Relaxed point defects in Zr3C2N (P-3m1)

Each is one defect in a periodic cell, named by the atoms that it adds and removes. Nearby atoms may have rearranged, and its site needn't be the most stable one. Unless it was free, the lattice is the bulk crystal's, which may come from another functional.

One interstitial H atom (C6HN3Zr9), relaxed in r2SCAN with the lattice free:
19
Lattice="-4.9849 -2.878 0 9.9697 0 0 4.9849 2.878 8.0903" pbc="T T T"
Zr -1.73 -2.816 0.011
Zr 1.728 -2.816 0.011
Zr -0.001 -0.054 0.011
C -0.001 -1.895 1.379
C 3.323 -1.895 1.379
C 6.645 -1.895 1.379
Zr 1.661 -0.936 2.669
Zr 4.984 -0.936 2.665
Zr 8.307 -0.936 2.669
N 3.318 0.026 4.04
N 6.65 0.026 4.04
N 9.969 0.019 4.04
Zr 1.681 0.971 5.394
Zr 4.984 1.007 5.394
Zr 8.286 0.971 5.394
C 9.969 1.942 6.638
C 6.646 1.942 6.687
C 13.292 1.942 6.687
H 9.969 1.942 7.782

One interstitial F atom (C24FN12Zr36), relaxed in r2SCAN with the lattice free:
73
Lattice="-3.317 -5.7452 8.1348 -6.634 0 -8.1348 3.317 -5.7452 -8.1348" pbc="T T T"
N -3.316 -6.031 -12.277
N -0.008 -5.743 -12.173
F -3.315 -3.838 -11.616
Zr -3.312 -7.675 -10.837
Zr -5.034 -4.829 -10.78
Zr -1.598 -4.83 -10.78
C -4.984 -6.703 -9.533
C -1.642 -6.701 -9.536
C -3.315 -3.838 -9.31
Zr -4.965 -8.621 -8.151
Zr -6.639 -5.755 -8.12
Zr 0.007 -5.757 -8.12
Zr -3.316 -5.739 -8.121
Zr -4.961 -2.887 -8.121
Zr -1.669 -2.888 -8.121
C -4.985 -10.533 -6.745
C -6.634 -7.681 -6.745
C -3.297 -7.659 -6.743
C 0.002 -7.672 -6.737
C -4.978 -4.796 -6.715
C -1.654 -4.798 -6.715
C 1.672 -4.79 -6.745
C -6.634 -1.944 -6.743
C -3.314 -1.919 -6.715
Zr -6.632 -9.583 -5.575
Zr -1.637 -6.702 -5.454
Zr -6.635 -3.859 -5.454
Zr -3.309 -9.555 -5.438
Zr -4.944 -6.722 -5.442
Zr 1.681 -6.731 -5.438
Zr -3.315 -3.838 -5.426
Zr -0.003 -3.806 -5.442
Zr -4.999 -0.985 -5.442
N -1.635 -8.618 -4.067
N -4.733 -8.487 -4.142
N -3.298 -5.736 -4.062
N -4.968 -2.905 -4.062
N -1.681 -2.874 -4.062
N -6.636 -5.766 -4.038
N 0.015 -5.749 -4.038
Zr -1.646 -10.546 -2.682
Zr -3.311 -7.661 -2.702
Zr -0.008 -7.675 -2.682
Zr -8.292 -4.783 -2.682
Zr -4.975 -4.786 -2.677
Zr -1.665 -4.801 -2.677
Zr -3.306 -1.927 -2.677
Zr -0.007 -1.922 -2.702
Zr -6.632 -7.599 -2.646
C -3.317 -9.595 -1.398
C 0.002 -9.583 -1.404
C -8.28 -6.706 -1.398
C -4.99 -6.702 -1.402
C -1.654 -6.708 -1.39
C 0.002 -3.855 -1.402
C -6.631 -3.841 -1.39
C -3.315 -3.838 -1.391
C -1.661 -0.964 -1.39
Zr -1.665 -8.62 -0.017
Zr -6.631 -5.746 0.015
Zr -3.313 -5.75 0.003
Zr -4.972 -2.884 0.003
Zr -1.661 -2.88 0.003
Zr 0.001 -0.018 -0.017
C -3.332 -7.656 1.392
C -4.971 -4.793 1.398
C -1.66 -4.794 1.398
Zr -4.991 -6.698 2.681
Zr -1.685 -6.719 2.697
Zr -3.315 -3.838 2.686
N -1.898 -8.486 3.993
N -3.333 -5.738 4.068
N -1.661 -2.903 4.068

One interstitial O atom (C24N12OZr36), relaxed in r2SCAN with the lattice free:
73
Lattice="-3.3173 -5.7457 8.1297 -6.6346 0 -8.1297 3.3173 -5.7457 -8.1297" pbc="T T T"
N -3.583 -5.9 -12.112
Zr -3.346 -7.651 -10.821
Zr -4.981 -4.814 -10.825
Zr -1.657 -4.789 -10.773
C -4.995 -6.71 -9.52
C -1.657 -6.695 -9.529
C -3.308 -3.836 -9.529
Zr -4.974 -8.634 -8.139
Zr 0.007 -5.752 -8.126
Zr -6.632 -5.745 -8.133
Zr -3.323 -5.749 -8.126
Zr -4.972 -2.873 -8.141
C -4.974 -10.535 -7.001
C -6.642 -7.665 -6.729
C -3.311 -7.663 -6.735
C -0.01 -7.669 -6.745
C -4.974 -4.776 -6.745
C -1.657 -4.789 -6.735
C 1.659 -4.785 -6.735
C -6.626 -1.923 -6.729
C -3.319 -1.92 -6.735
Zr -6.642 -9.573 -5.451
Zr -3.307 -9.572 -5.451
Zr -1.656 -6.701 -5.452
Zr -6.632 -3.83 -5.455
Zr -3.313 -3.834 -5.452
Zr -0.002 -3.833 -5.452
Zr -4.974 -0.969 -5.451
Zr -4.976 -6.694 -5.434
Zr 1.652 -6.711 -5.434
O -4.974 -10.535 -4.701
N -1.672 -8.622 -4.094
N -0.029 -5.755 -4.067
N -6.641 -5.714 -4.071
N -3.307 -5.716 -4.067
N -4.969 -2.86 -4.094
N -1.635 -2.897 -4.067
N -4.973 -8.312 -3.982
N -3.05 -0.156 -3.982
Zr -1.651 -10.567 -2.691
Zr -0.017 -7.673 -2.679
Zr -6.608 -7.641 -2.691
Zr -3.334 -7.644 -2.696
Zr -8.292 -4.789 -2.715
Zr -4.975 -4.767 -2.679
Zr -1.657 -4.789 -2.689
Zr -3.291 -1.909 -2.696
Zr 0.021 -1.927 -2.679
C -3.323 -9.582 -1.4
C -0.002 -9.572 -1.422
C -8.295 -6.711 -1.422
C -4.969 -6.683 -1.39
C -1.655 -6.699 -1.396
C -6.626 -3.832 -1.422
C -3.312 -3.836 -1.396
C -0.004 -3.832 -1.396
C -1.641 -0.974 -1.39
Zr -4.972 -8.613 0.004
Zr -1.658 -8.623 -0.011
Zr -9.938 -5.74 -0.009
Zr -6.645 -5.74 -0.009
Zr -3.315 -5.749 -0.003
Zr -4.977 -2.872 -0.011
Zr -1.659 -2.874 -0.003
C -3.304 -7.669 1.385
C -4.972 -4.78 1.4
C -1.657 -4.789 1.39
Zr -4.964 -6.709 2.696
Zr -1.657 -6.707 2.674
Zr -3.318 -3.831 2.674
N -1.648 -8.631 4.036
N -3.283 -5.757 4.059
N -1.682 -2.897 4.059

One interstitial He atom (C24HeN12Zr36), relaxed in r2SCAN with the lattice free:
73
Lattice="-3.3106 -5.7342 8.1155 -6.6212 0 -8.1155 3.3106 -5.7342 -8.1155" pbc="T T T"
N -3.413 -5.794 -12.17
Zr -3.322 -7.64 -10.818
Zr -4.967 -4.797 -10.82
Zr -1.654 -4.78 -10.698
C -4.969 -6.696 -9.528
C -1.654 -6.684 -9.521
C -3.303 -3.827 -9.521
Zr -4.966 -8.606 -8.142
Zr -3.317 -5.739 -8.119
Zr 0.009 -5.741 -8.119
Zr -4.966 -2.878 -8.145
C -4.964 -10.514 -6.775
C -6.626 -7.65 -6.74
C -3.303 -7.65 -6.739
C 0.004 -7.646 -6.741
C -4.965 -4.782 -6.741
C -1.654 -4.78 -6.732
C 1.656 -4.773 -6.739
C -6.614 -1.917 -6.74
C -3.315 -1.916 -6.739
Zr -6.681 -9.524 -5.498
Zr -3.249 -9.522 -5.498
Zr -1.644 -6.686 -5.455
Zr -6.62 -3.835 -5.459
Zr -3.309 -3.835 -5.455
Zr -0.008 -3.819 -5.455
Zr -4.964 -1.027 -5.498
Zr -4.969 -6.689 -5.445
Zr 1.657 -6.696 -5.445
He -4.964 -10.514 -4.548
N -1.657 -8.605 -4.088
N -4.963 -8.483 -4.054
N -6.62 -5.728 -4.077
N -3.309 -5.729 -4.075
N -0.004 -5.739 -4.075
N -4.965 -2.864 -4.088
N -1.648 -2.871 -4.075
N -3.206 -0.062 -4.054
Zr -1.653 -10.529 -2.703
Zr -0.009 -7.65 -2.697
Zr -6.607 -7.639 -2.703
Zr -3.323 -7.636 -2.704
Zr -8.275 -4.78 -2.701
Zr -4.962 -4.769 -2.697
Zr -1.654 -4.78 -2.696
Zr -3.293 -1.906 -2.704
Zr 0.01 -1.92 -2.697
C -3.315 -9.562 -1.406
C 0.003 -9.559 -1.419
C -8.274 -6.69 -1.419
C -4.966 -6.684 -1.412
C -1.654 -6.691 -1.418
C -6.621 -3.824 -1.419
C -3.309 -3.823 -1.418
C 0.002 -3.825 -1.418
C -1.647 -0.959 -1.412
Zr -4.963 -8.594 -0.004
Zr -1.661 -8.596 -0.029
Zr -6.622 -5.732 -0.027
Zr -3.306 -5.733 -0.022
Zr -0.002 -5.734 -0.022
Zr -4.955 -2.865 -0.029
Zr -1.653 -2.872 -0.022
C -3.311 -7.645 1.374
C -4.963 -4.772 1.376
C -1.654 -4.78 1.374
Zr -4.96 -6.688 2.67
Zr -1.663 -6.685 2.656
Zr -3.299 -3.819 2.656
N -1.65 -8.604 4.027
N -3.303 -5.738 4.038
N -1.659 -2.872 4.038
Zr -3.305 -5.735 8.089

One interstitial B atom (BC24N12Zr36), relaxed in r2SCAN with the lattice free:
73
Lattice="-3.3011 -5.7177 8.1731 -6.6022 0 -8.1731 3.3011 -5.7177 -8.1732" pbc="T T T"
N -3.34 -5.727 -12.34
N -4.953 -8.56 -12.249
Zr -1.649 -4.753 -11.39
Zr -3.311 -7.609 -10.873
Zr -4.954 -4.769 -10.87
C -4.954 -6.659 -9.578
C -1.648 -6.424 -9.603
C -3.097 -3.918 -9.603
B -1.649 -4.753 -9.308
Zr -4.963 -8.572 -8.197
Zr -1.647 -8.558 -8.159
Zr -4.946 -2.852 -8.159
Zr -3.364 -5.737 -8.082
Zr 0.061 -5.746 -8.082
C -4.95 -10.471 -6.809
C -6.627 -7.607 -6.794
C -3.301 -7.603 -6.771
C 0.004 -7.622 -6.761
C -4.96 -4.75 -6.761
C 1.645 -4.759 -6.771
C -6.592 -1.919 -6.794
C -3.291 -1.897 -6.771
C -1.649 -4.753 -6.66
Zr -6.633 -9.506 -5.559
Zr -3.274 -9.495 -5.559
Zr -4.944 -0.975 -5.559
Zr -4.976 -6.671 -5.465
Zr -1.644 -6.656 -5.453
Zr 1.676 -6.675 -5.465
Zr -6.597 -3.812 -5.474
Zr -3.299 -3.805 -5.453
Zr -0.003 -3.797 -5.453
N -4.948 -8.519 -4.167
N -8.239 -8.569 -4.083
N -1.659 -8.573 -4.083
N -6.595 -5.705 -4.076
N -3.309 -5.711 -4.063
N 0.011 -5.712 -4.063
N -4.952 -2.834 -4.083
N -1.648 -2.836 -4.063
Zr -1.646 -10.482 -2.699
Zr -6.593 -7.603 -2.699
Zr -3.311 -7.6 -2.697
Zr -0.012 -7.62 -2.692
Zr -8.251 -4.753 -2.707
Zr -1.649 -4.753 -2.68
Zr -4.951 -4.737 -2.691
Zr -3.284 -1.89 -2.697
Zr 0.015 -1.901 -2.691
C -3.503 -9.634 -1.43
C -0.028 -9.526 -1.415
C -8.229 -6.68 -1.415
C -4.949 -6.656 -1.405
C -1.672 -6.674 -1.409
C -6.594 -3.77 -1.415
C -3.301 -3.772 -1.409
C 0.026 -3.813 -1.409
C -1.647 -0.944 -1.405
Zr -1.655 -8.566 0.015
Zr -9.889 -5.713 -0.024
Zr -6.601 -5.691 -0.024
Zr -3.296 -5.691 0.004
Zr -0.013 -5.71 0.004
Zr -1.638 -2.857 0.004
Zr -4.945 -8.493 0.091
C -3.292 -7.604 1.412
C -1.649 -4.753 1.414
C -4.933 -4.733 1.379
Zr -1.662 -6.656 2.699
Zr -4.948 -6.63 2.708
Zr -3.291 -3.79 2.699
N -6.562 -5.73 4.006
N -3.302 -5.711 4.098

One interstitial P atom (C24N12PZr36), relaxed in r2SCAN with the lattice free:
73
Lattice="-3.3558 -5.7625 8.168 -6.6249 -0.0256 -8.1506 3.3339 -5.7758 -8.1863" pbc="T T T"
P -3.329 -5.771 -12.274
N -1.952 -6.567 -11.72
Zr -3.425 -7.816 -10.785
Zr -5.097 -4.757 -10.809
Zr -1.603 -4.665 -10.784
C -5.026 -6.745 -9.556
C -3.331 -3.813 -9.551
C -1.667 -6.732 -9.343
Zr -5.008 -8.665 -8.16
Zr -1.68 -8.643 -8.182
Zr -3.321 -5.771 -8.169
Zr -0.023 -5.761 -8.189
Zr -4.995 -2.899 -8.196
C -4.994 -10.574 -6.82
C -6.662 -7.656 -6.792
C -3.348 -7.685 -6.757
C -0.042 -7.712 -6.796
C -5.002 -4.819 -6.777
C -1.668 -4.797 -6.755
C 1.643 -4.789 -6.801
C -6.661 -1.942 -6.802
C -3.3 -1.935 -6.808
Zr 1.549 -6.769 -5.58
Zr -4.925 -1.004 -5.635
Zr -3.308 -9.625 -5.486
Zr -6.669 -9.505 -5.549
Zr -4.989 -6.738 -5.484
Zr -1.691 -6.717 -5.464
Zr -6.637 -3.869 -5.471
Zr -3.346 -3.86 -5.482
Zr -0.01 -3.835 -5.495
N -4.978 -3.162 -4.169
N 1.61 -8.675 -4.097
N -5 -8.608 -4.076
N -1.675 -8.618 -4.107
N -6.683 -5.787 -4.091
N -3.34 -5.779 -4.098
N -0.061 -5.752 -4.099
N -1.694 -2.861 -4.09
Zr -3.475 -1.834 -2.753
Zr -1.69 -10.556 -2.732
Zr -6.687 -7.671 -2.701
Zr -3.342 -7.652 -2.701
Zr -0.052 -7.674 -2.711
Zr -8.355 -4.834 -2.692
Zr -5.007 -4.808 -2.719
Zr -1.717 -4.766 -2.716
Zr -0.054 -1.892 -2.722
C -3.33 -9.559 -1.398
C -0.035 -9.591 -1.43
C -8.354 -6.73 -1.412
C -5.014 -6.723 -1.409
C -1.7 -6.699 -1.42
C -6.694 -3.886 -1.382
C -3.367 -3.813 -1.438
C -0.071 -3.804 -1.405
C -1.712 -0.94 -1.436
Zr -0.058 -11.517 -0.049
Zr -5.006 -8.631 0.01
Zr -1.694 -8.624 -0.021
Zr -6.661 -5.765 -0.022
Zr -3.355 -5.752 -0.013
Zr -0.04 -5.746 -0.016
Zr -1.708 -2.863 -0.034
C -3.354 -7.669 1.388
C -5.002 -4.792 1.386
C -1.707 -4.788 1.385
Zr -5.009 -6.702 2.695
Zr -1.706 -6.704 2.68
Zr -3.342 -3.836 2.682
N -6.433 -5.636 4.001
N -1.732 -8.597 4.065
N -3.352 -5.744 4.068
